Relaxed crystal structures

Na3MoO4Cl (P4/nmm), relaxed in r2SCAN:
{"group": "P4/nmm", "origin": 2, "cell": {"a": 7.458, "c": 5.305}, "sites": [["Na", "2c", 0.25, 0.25, 0.3563], ["Na", "4d", 0, 0, 0], ["Mo", "2b", 0.75, 0.25, 0.5], ["O", "8i", 0.25, 0.5604, 0.2989], ["Cl", "2c", 0.25, 0.25, 0.8412]]}

Na3MoO3N (Pmn21), relaxed in r2SCAN:
{"group": "Pmn2_1", "cell": {"a": 7.233, "b": 6.207, "c": 5.624}, "sites": [["Na", "4b", 0.2456, 0.3262, 0.985], ["Na", "2a", 0.5, 0.8438, 0.9709], ["Mo", "2a", 0, 0.8213, -0.0056], ["O", "4b", 0.2095, 0.6847, 0.8904], ["N", "2a", 0, 0.0876, 0.8993], ["O", "2a", 0, 0.8165, 0.3177]]}

Rb3MoHO4 (I4/mcm), relaxed in r2SCAN:
{"group": "I4/mcm", "cell": {"a": 7.746, "c": 12.394}, "sites": [["Rb", "4a", 0, 0, 0.25], ["Rb", "8h", 0.3165, 0.8165, 0], ["Mo", "4b", 0, 0.5, 0.25], ["O", "16l", 0.1304, 0.6304, 0.1655], ["H", "4c", 0, 0, 0]]}

Rb3MoO4(OH) (C2), relaxed in r2SCAN:
{"group": "I2", "cell": {"a": 7.605, "b": 8.002, "c": 12.436, "beta": 92.81}, "sites": [["Rb", "2a", 0, -0.0243, 0], ["Rb", "2b", 0, 0, 0.5], ["Rb", "4c", 0.3292, 0.8141, 0.7453], ["Rb", "4c", 0.6839, 0.1854, 0.7511], ["Mo", "2a", 0, 0.5002, 0], ["Mo", "2b", 0, 0.4881, 0.5], ["O", "4c", 0.1276, 0.6264, 0.9161], ["O", "4c", 0.8611, 0.3739, 0.9158], ["O", "4c", 0.1458, 0.6109, 0.5832], ["O", "4c", 0.8769, 0.3618, 0.5854], ["O", "4c", 0.001, -0.0053, 0.7539], ["H", "4c", 0.0962, 0.0163, 0.8055]]}

Rb3MoO4(OH) (C2), relaxed in r2SCAN:
{"group": "C2", "cell": {"a": 10.966, "b": 11.189, "c": 8.133, "beta": 130.96}, "sites": [["Rb", "2a", 0, 0, 0], ["Rb", "2a", 0, 0.3595, 0], ["Rb", "2b", 0, 0.4403, 0.5], ["Rb", "2b", 0, 0.9127, 0.5], ["Rb", "4c", 0.1767, 0.7039, 0.9715], ["Mo", "4c", 0.2352, 0.1813, 0.5094], ["O", "4c", 0.0225, 0.1929, 0.3153], ["O", "4c", 0.1795, 0.8088, 0.3197], ["O", "4c", 0.1955, 0.6739, 0.6351], ["O", "4c", 0.2031, 0.5527, 0.3246], ["O", "4c", 0.2477, 0.9415, 0.9872], ["H", "4c", 0.2462, 0.4871, 0.1073]]}

Rb3MoO4(OH) (C2), relaxed in r2SCAN:
{"group": "C2", "cell": {"a": 10.971, "b": 11.14, "c": 8.374, "beta": 132.62}, "sites": [["Rb", "2a", 0, -0.0339, 0], ["Rb", "2a", 0, 0.5, 0], ["Rb", "2b", 0, 0.05, 0.5], ["Rb", "2b", 0, 0.4267, 0.5], ["Rb", "4c", 0.6648, 0.2557, 0.4738], ["Mo", "4c", 0.2294, 0.2315, -0.0078], ["O", "4c", 0.0105, 0.2186, 0.8056], ["O", "4c", 0.2896, 0.236, 0.842], ["O", "4c", 0.3018, 0.3626, 0.1544], ["O", "4c", 0.3226, 0.1069, 0.1688], ["O", "4c", 0.7565, -0.0095, 0.5126], ["H", "4c", 0.8198, 0.0576, 0.6065]]}

Rb3MoO4(OH) (C2), relaxed in r2SCAN:
{"group": "I2", "cell": {"a": 8.128, "b": 7.628, "c": 12.186, "beta": 89.98}, "sites": [["Rb", "2a", 0, -0.0542, 0], ["Rb", "2b", 0, 0, 0.5], ["Rb", "4c", 0.2896, 0.8124, 0.7606], ["Rb", "4c", 0.672, 0.1779, 0.7379], ["Mo", "2a", 0, 0.4433, 0], ["Mo", "2b", 0, 0.502, 0.5], ["O", "4c", 0.1354, 0.5794, 0.9244], ["O", "4c", 0.891, 0.3107, 0.9054], ["O", "4c", 0.1002, 0.6344, 0.599], ["O", "4c", 0.8553, 0.3674, 0.5684], ["O", "4c", -0.0035, -0.0018, 0.7558], ["H", "4c", 0.9677, 0.097, 0.801]]}

K4MoO5 (P-1), relaxed in r2SCAN:
{"group": "P-1", "cell": {"a": 6.379, "b": 9.802, "c": 6.323, "alpha": 102.32, "beta": 104.06, "gamma": 105.06}, "sites": [["K", "1c", 0, 0.5, 0], ["K", "1b", 0, 0, 0.5], ["K", "2i", 0.6477, 0.101, 0.8054], ["K", "2i", 0.4141, 0.3967, 0.6754], ["K", "2i", 0.1641, 0.7441, 0.6224], ["Mo", "2i", 0.2902, 0.2268, 0.0777], ["O", "2i", 0.2398, 0.0356, 0.9062], ["O", "2i", 0.5623, 0.3325, 0.0651], ["O", "2i", 0.1913, 0.3619, 0.2554], ["O", "2i", 0.3927, 0.1725, 0.3456], ["O", "2i", 0.0824, 0.2468, 0.8191]]}
